Relaxed structures: Pnma CaTiO3(100) on P21/c SrNb2O6(010)

2 cells of CaTiO3(100) on 1 of SrNb2O6(010), with [010] along [100]; the film is strained by +2.6% and +0.8% in the plane and −1.2% along its normal. The learned potential PET-MAD placed the film on the substrate, for up to three pairs of terminations. DFT then relaxed up to 6 Å on each side of the interface, with the rest of the substrate held and the rest of the film rigid, and the same atoms of each slab alone.

The interface (28 Ca, 28 Nb, 168 O, 14 Sr and 28 Ti atoms), relaxed in r2SCAN+rVV10:
266
Lattice="7.6884 0 0 0.068 11.0025 0 0 0 51.2" pbc="T T F"
O 0.099 0.201 6.665
O 3.734 0.201 6.67
O 5.832 9.204 7.011
O 0.255 3.302 7.113
O 3.609 3.3 7.1
O 1.987 9.255 7.554
Nb 4.014 9.541 7.662
Nb 7.737 9.536 7.668
Nb 0.029 1.71 7.883
Nb 3.827 1.713 7.88
Sr 5.801 6.055 7.889
O 5.772 1.583 7.992
Sr 1.95 4.874 8.131
O 1.931 1.407 8.473
O 4.091 7.686 8.46
O 7.527 7.682 8.455
O 4.181 10.475 9.19
O 7.539 10.477 9.188
O 4.127 5.146 9.349
O 7.457 5.14 9.357
O 1.95 6.826 9.847
O 4.099 2.285 9.879
O 7.466 2.269 9.887
Nb 3.752 7.103 10.38
Nb 7.729 7.112 10.401
Sr 2.001 10.733 10.444
O 1.949 3.935 10.469
O 5.804 7.087 10.566
Sr 5.778 0.515 10.768
Nb 0.078 3.896 10.775
Nb 4.008 3.913 10.802
O 5.802 4.04 11.393
O 0.438 8.676 11.365
O 3.497 8.668 11.383
O 0.259 5.815 11.815
O 3.66 5.803 11.815
O 0.265 0.287 12.182
O 3.586 0.286 12.177
O 0.396 3.179 12.649
O 3.467 3.17 12.62
O 5.842 9.581 12.609
O 5.764 1.617 13.219
Sr 5.804 5.926 13.206
Nb 4.077 9.429 13.211
Nb 0.148 9.415 13.251
Nb 3.679 1.573 13.597
Nb 7.609 1.587 13.557
Sr 1.952 5.076 13.602
O 1.992 9.386 13.589
O 1.915 1.422 14.2
O 4.289 7.832 14.188
O 7.36 7.824 14.159
O 4.171 10.717 14.632
O 7.491 10.716 14.626
O 4.137 5.216 14.97
O 7.457 5.214 14.975
O 4.255 2.331 15.413
O 7.326 2.322 15.442
O 1.949 6.923 15.402
O 1.958 3.885 16.012
Nb 3.713 7.074 16.005
Nb 7.643 7.088 16.044
Sr 1.986 10.578 16
Sr 5.77 0.425 16.395
Nb 0.114 3.914 16.351
Nb 4.043 3.928 16.39
O 5.798 7.118 16.383
O 5.808 4.079 16.993
O 0.43 8.68 16.953
O 3.501 8.671 16.982
O 0.299 5.788 17.419
O 3.62 5.787 17.425
O 0.265 0.287 17.769
O 3.586 0.286 17.763
O 0.396 3.179 18.236
O 3.467 3.17 18.206
O 5.842 9.581 18.195
O 5.764 1.617 18.806
Sr 5.804 5.926 18.793
Nb 0.148 9.415 18.837
Nb 4.077 9.429 18.798
Nb 7.609 1.587 19.144
Nb 3.679 1.573 19.183
Sr 1.952 5.076 19.189
O 1.992 9.386 19.176
O 7.36 7.824 19.746
O 1.915 1.422 19.786
O 4.289 7.832 19.775
O 4.171 10.717 20.218
O 7.491 10.716 20.213
O 3.996 5.325 20.576
O 7.589 5.312 20.581
O 4.308 2.336 20.955
O 7.288 2.329 20.993
O 1.959 7.33 21.187
O 1.966 3.867 21.648
Nb 3.798 7.075 21.636
Nb 7.643 7.072 21.643
O 5.795 7.135 21.745
Sr 2.001 10.317 21.707
Nb 0.074 3.879 21.927
Nb 4.005 3.894 21.936
Sr 5.78 0.41 21.974
O 5.814 4.221 22.318
O 0.307 5.794 23.101
O 3.617 5.796 23.104
O 0.155 8.365 23.088
O 3.776 8.366 23.087
O 0.303 0.373 23.2
O 3.582 0.378 23.192
O 0.11 3.195 23.708
O 3.786 3.19 23.702
O 5.788 1.49 24.501
O 5.817 6.93 24.585
Nb 0.084 1.384 24.676
Nb 3.814 1.382 24.671
Sr 1.966 4.453 24.746
Sr 5.812 4.318 24.837
Nb 0.045 7.299 24.779
Nb 3.933 7.297 24.786
O 1.976 7.329 24.986
O 1.944 1.921 25.102
O 0.116 5.663 25.898
O 3.815 5.664 25.898
O 0.105 0.17 26.109
O 3.704 0.161 26.096
O 4.171 8.363 26.304
O 7.476 8.37 26.293
O 4.212 2.893 26.395
O 7.404 2.905 26.389
Ca 1.967 1.681 27.421
O 1.967 4.118 27.489
Ti 3.949 4.352 27.513
Ti 7.689 4.359 27.509
Ca 2.007 7.194 27.458
Ca 5.843 1.624 27.631
O 5.812 4.837 27.596
Ti 0.146 9.928 27.569
Ti 4.027 9.973 27.574
Ca 5.851 7.184 27.72
O 1.96 9.53 27.662
O 5.824 10.282 27.709
O 0.356 6.037 28.64
O 0.336 0.492 28.689
O 3.53 0.477 28.7
O 3.599 6.024 28.654
O 4.164 8.7 29.046
O 7.464 8.7 29.037
O 4.105 3.261 29.075
O 7.499 3.262 29.068
Ca 1.977 4.449 29.983
O 5.789 1.284 30.086
O 5.822 6.749 30.131
Ca 2.035 9.912 30.065
Ti 0.055 1.656 30.23
Ti 3.895 1.654 30.232
Ti 0.081 7.132 30.194
Ti 3.916 7.124 30.195
O 1.949 2.083 30.303
Ca 5.816 4.385 30.341
O 1.978 7.555 30.304
Ca 5.853 9.869 30.334
O 0.322 0.089 31.34
O 3.569 0.096 31.345
O 0.349 5.559 31.327
O 3.596 5.562 31.333
O 4.204 8.344 31.742
O 7.465 8.342 31.744
O 4.187 2.82 31.754
O 7.418 2.819 31.755
Ca 1.948 1.632 32.702
Ca 1.983 7.133 32.702
O 5.817 4.814 32.794
O 5.851 10.316 32.794
Ti 0.049 4.405 32.882
Ti 3.893 4.407 32.883
Ti 0.083 9.906 32.882
Ti 3.927 9.909 32.883
O 1.968 4 32.968
O 2.002 9.502 32.968
Ca 5.801 1.679 33.063
Ca 5.835 7.18 33.063
O 0.317 0.491 34.016
O 3.575 0.489 34.018
O 0.351 5.992 34.016
O 3.609 5.99 34.018
O 4.182 3.242 34.434
O 7.437 3.239 34.434
O 4.216 8.743 34.434
O 7.471 8.74 34.434
Ca 1.975 4.432 35.392
Ca 2.009 9.933 35.392
O 5.796 1.25 35.485
O 5.83 6.752 35.485
Ti 0.031 1.657 35.571
Ti 3.875 1.655 35.571
Ti 0.065 7.158 35.571
Ti 3.909 7.157 35.571
O 1.956 2.063 35.656
O 1.989 7.565 35.656
Ca 5.81 4.381 35.753
Ca 5.844 9.882 35.753
O 0.317 0.072 36.707
O 3.573 0.071 36.705
O 0.351 5.573 36.707
O 3.607 5.572 36.705
O 4.175 2.824 37.122
O 7.434 2.82 37.127
O 4.209 8.325 37.122
O 7.467 8.321 37.127
Ca 1.948 1.632 38.081
Ca 1.983 7.133 38.081
O 5.817 4.814 38.173
O 5.851 10.316 38.173
O 1.968 4 38.348
Ti 0.049 4.405 38.262
Ti 3.893 4.407 38.262
O 2.002 9.502 38.348
Ti 0.083 9.906 38.262
Ti 3.927 9.909 38.262
Ca 5.801 1.679 38.442
Ca 5.835 7.18 38.442
O 0.317 0.491 39.395
O 3.575 0.489 39.397
O 0.351 5.992 39.395
O 3.609 5.99 39.397
O 4.187 3.249 39.831
O 7.429 3.249 39.83
O 4.221 8.75 39.831
O 7.463 8.751 39.83
Ca 1.975 4.477 40.687
Ca 2.009 9.978 40.687
O 5.794 1.277 40.895
O 5.828 6.778 40.895
Ti 0.034 1.746 40.989
Ti 3.881 1.744 40.989
O 1.953 2.055 41.023
Ti 0.068 7.247 40.989
Ti 3.915 7.245 40.989
O 1.987 7.556 41.023
Ca 5.815 4.437 41.108
Ca 5.849 9.938 41.108
O 0.322 5.47 41.983
O 3.633 5.473 41.983
O 0.356 10.971 41.983
O 3.667 10.974 41.983
O 4.087 2.675 42.589
O 7.516 2.674 42.591
O 4.121 8.176 42.589
O 7.55 8.175 42.591
Ca 1.953 1.751 43.538
Ca 1.987 7.253 43.538
O 5.814 4.549 43.554
Ti 0.133 4.632 43.581
Ti 3.818 4.633 43.582
Ti 0.167 10.133 43.581
Ti 3.852 10.135 43.582
O 5.848 10.051 43.554
Ca 5.795 1.527 43.745
Ca 5.829 7.028 43.745
O 1.969 4.018 43.836
O 2.003 9.519 43.836
O 0.126 0.581 44.56
O 3.759 0.582 44.562
O 0.16 6.082 44.56
O 3.793 6.083 44.562

The strained slab of Pnma CaTiO3(100) alone (28 Ca, 84 O and 28 Ti atoms), relaxed in r2SCAN+rVV10:
140
Lattice="7.6884 0 0 0.068 11.0025 0 0 0 32" pbc="T T F"
O 3.996 2.782 7.009
O 7.624 2.781 7.013
O 4.03 8.284 7.009
O 7.658 8.282 7.013
O 5.817 4.847 7.744
O 5.851 10.348 7.744
Ca 1.958 1.841 7.847
Ca 1.992 7.342 7.848
Ca 5.799 1.615 8.046
Ti 3.971 4.226 7.995
Ti 7.651 4.226 7.997
O 1.971 4.297 8.038
Ca 5.833 7.116 8.046
Ti 4.005 9.727 7.995
Ti 7.685 9.727 7.997
O 2.005 9.798 8.037
O 0.225 0.679 8.97
O 3.676 0.678 8.97
O 0.259 6.18 8.97
O 3.71 6.18 8.97
O 4.163 3.375 9.589
O 7.452 3.377 9.591
O 4.197 8.877 9.589
O 7.487 8.879 9.591
Ca 1.971 4.403 10.472
Ca 2.005 9.905 10.471
O 5.798 1.298 10.568
Ti 0.03 1.597 10.584
Ti 3.871 1.599 10.585
O 5.832 6.799 10.568
Ti 0.062 7.098 10.584
Ti 3.903 7.1 10.585
O 1.957 2.069 10.651
O 1.991 7.57 10.651
Ca 5.809 4.378 10.889
Ca 5.844 9.879 10.889
O 0.328 0.098 11.729
O 3.561 0.097 11.726
O 0.362 5.599 11.729
O 3.596 5.598 11.726
O 4.166 2.863 12.183
O 7.449 2.861 12.186
O 4.2 8.364 12.183
O 7.483 8.362 12.186
Ca 1.948 1.639 13.124
Ca 1.982 7.14 13.124
O 5.817 4.821 13.216
O 5.851 10.323 13.216
Ti 0.048 4.412 13.305
Ti 3.892 4.415 13.305
Ti 0.082 9.914 13.305
Ti 3.926 9.916 13.305
O 1.968 4.008 13.391
O 2.002 9.509 13.391
Ca 5.801 1.686 13.486
Ca 5.835 7.187 13.486
O 0.317 0.498 14.438
O 3.574 0.496 14.44
O 0.351 5.999 14.438
O 3.608 5.997 14.44
O 4.181 3.249 14.857
O 7.436 3.246 14.857
O 7.471 8.748 14.857
O 4.215 8.75 14.857
Ca 1.974 4.439 15.814
Ca 2.008 9.94 15.814
O 5.795 1.258 15.908
O 5.829 6.759 15.908
Ti 0.031 1.664 15.994
Ti 3.875 1.662 15.994
Ti 0.065 7.165 15.994
Ti 3.909 7.164 15.994
O 1.955 2.071 16.078
O 1.989 7.572 16.078
Ca 5.81 4.388 16.176
Ca 5.844 9.889 16.176
O 0.317 0.079 17.129
O 3.572 0.078 17.127
O 0.351 5.58 17.129
O 3.606 5.579 17.127
O 4.175 2.831 17.545
O 7.433 2.827 17.549
O 4.209 8.332 17.545
O 7.467 8.328 17.549
Ca 1.948 1.639 18.503
Ca 1.982 7.14 18.503
O 5.817 4.821 18.596
O 5.851 10.323 18.596
Ti 0.048 4.412 18.684
Ti 3.892 4.415 18.684
Ti 0.082 9.914 18.684
Ti 3.926 9.916 18.684
O 1.968 4.008 18.77
O 2.002 9.509 18.77
Ca 5.801 1.686 18.865
Ca 5.835 7.187 18.865
O 0.317 0.498 19.818
O 3.574 0.496 19.82
O 0.351 5.999 19.818
O 3.608 5.997 19.82
O 4.187 3.256 20.253
O 7.429 3.256 20.253
O 4.221 8.758 20.253
O 7.463 8.758 20.253
Ca 1.975 4.484 21.109
Ca 2.009 9.985 21.109
O 5.794 1.284 21.317
O 5.828 6.785 21.317
Ti 0.034 1.753 21.411
Ti 3.88 1.751 21.412
O 1.953 2.062 21.446
Ti 0.068 7.254 21.411
Ti 3.914 7.253 21.412
O 1.987 7.563 21.446
Ca 5.814 4.444 21.53
Ca 5.848 9.945 21.53
O 0.321 5.477 22.405
O 3.632 5.48 22.406
O 0.355 10.978 22.405
O 3.666 10.981 22.406
O 4.087 2.682 23.011
O 7.516 2.681 23.013
O 4.121 8.183 23.011
O 7.55 8.182 23.013
Ca 1.952 1.758 23.96
Ti 0.133 4.639 24.003
Ti 3.817 4.641 24.004
O 5.814 4.557 23.976
Ca 1.986 7.26 23.96
Ti 0.167 10.14 24.003
Ti 3.851 10.142 24.004
O 5.848 10.058 23.976
Ca 5.795 1.534 24.167
Ca 5.829 7.036 24.167
O 1.968 4.025 24.258
O 2.002 9.526 24.258
O 0.125 0.588 24.983
O 3.759 0.589 24.985
O 0.159 6.089 24.983
O 3.793 6.09 24.985
